Relaxed structures: Fm-3m NiO(100) on Fm-3m MgO(100)

1 cell of NiO(100) on 2 of MgO(100), with [011] along [011]; the film is strained by +0.9% and +0.8% in the plane and −0.2% along its normal. The learned potential PET-MAD placed the film on the substrate, for up to three pairs of terminations. DFT then relaxed up to 6 Å on each side of the interface, with the rest of the substrate held and the rest of the film rigid, and the same atoms of each slab alone.

The interface (18 Mg, 18 Ni and 36 O atoms), relaxed in r2SCAN+rVV10:
72
Lattice="2.9591 0 0 0 5.9181 0 0 0 50.4" pbc="T T F"
Mg 2.956 0 7.438
O 1.477 1.479 7.422
Mg 2.956 2.959 7.438
O 1.477 4.438 7.422
O 2.956 -0.001 9.545
Mg 1.477 1.479 9.526
O 2.956 2.958 9.545
Mg 1.477 4.438 9.526
Mg 2.957 0 11.62
O 1.478 1.479 11.638
Mg 2.957 2.959 11.62
O 1.478 4.438 11.638
O 0 0 13.721
Mg 1.48 1.48 13.721
O 0 2.959 13.721
Mg 1.48 4.439 13.721
Mg 0 0 15.813
O 1.48 1.48 15.813
Mg 0 2.959 15.813
O 1.48 4.439 15.813
O 0 0 17.905
Mg 1.48 1.48 17.905
O 0 2.959 17.905
Mg 1.48 4.439 17.905
Mg 0.001 0 20.004
O 1.481 1.479 20.004
Mg 0.001 2.959 20.004
O 1.481 4.438 20.004
Mg 1.482 1.479 22.101
O 0.002 2.958 22.106
Mg 1.482 4.438 22.101
O 0.002 5.917 22.106
O 1.483 1.478 24.198
Mg 0.003 2.957 24.221
O 1.483 4.437 24.198
Mg 0.003 5.916 24.221
Ni 1.484 1.476 26.288
O 0.004 2.954 26.294
Ni 1.484 4.435 26.288
O 0.004 5.914 26.294
Ni 0.005 0 28.354
O 1.485 1.48 28.352
Ni 0.005 2.959 28.354
O 1.485 4.438 28.352
O 0.006 0.003 30.419
Ni 1.486 1.482 30.419
O 0.006 2.962 30.419
Ni 1.486 4.441 30.419
Ni 0.006 0.008 32.484
O 1.486 1.488 32.484
Ni 0.006 2.967 32.484
O 1.486 4.447 32.484
O 0.006 0.013 34.554
Ni 1.486 1.493 34.554
O 0.006 2.972 34.554
Ni 1.486 4.452 34.554
Ni 0.006 0.018 36.624
O 1.486 1.498 36.624
Ni 0.006 2.978 36.624
O 1.486 4.457 36.624
O 0.006 0.018 38.707
Ni 1.485 1.498 38.724
O 0.005 2.978 38.707
Ni 1.485 4.457 38.724
Ni 0.003 0.018 40.818
O 1.483 1.498 40.799
Ni 0.004 2.977 40.818
O 1.483 4.457 40.798
O 0.004 0.017 42.921
Ni 1.483 1.497 42.906
O 0.004 2.977 42.921
Ni 1.484 4.456 42.905

The strained slab of Fm-3m NiO(100) alone (18 Ni and 18 O atoms), relaxed in r2SCAN+rVV10:
36
Lattice="2.9591 0 0 0 5.9181 0 0 0 30.24" pbc="T T F"
O 0.005 2.95 6.84
O 0.005 5.909 6.84
Ni 1.484 1.467 6.857
Ni 1.484 4.426 6.857
O 1.485 1.48 8.902
Ni 0.005 2.957 8.887
O 1.485 4.439 8.902
Ni 0.005 5.917 8.887
Ni 1.486 1.479 10.972
O 0.006 2.958 10.975
Ni 1.486 4.438 10.972
O 0.006 5.918 10.975
O 1.487 1.479 13.051
Ni 0.008 2.958 13.051
O 1.487 4.438 13.051
Ni 0.008 5.917 13.051
O 0.008 0.004 15.121
Ni 1.487 1.484 15.121
O 0.008 2.963 15.121
Ni 1.487 4.443 15.121
Ni 0.008 0.01 17.191
O 1.487 1.489 17.191
Ni 0.008 2.969 17.191
O 1.487 4.448 17.191
O 0.007 0.009 19.273
Ni 1.486 1.489 19.291
O 0.007 2.969 19.273
Ni 1.486 4.448 19.29
Ni 0.005 0.01 21.385
O 1.485 1.489 21.366
Ni 0.005 2.968 21.385
O 1.484 4.448 21.364
O 0.006 0.008 23.488
Ni 1.485 1.488 23.473
O 0.005 2.968 23.487
Ni 1.485 4.447 23.472
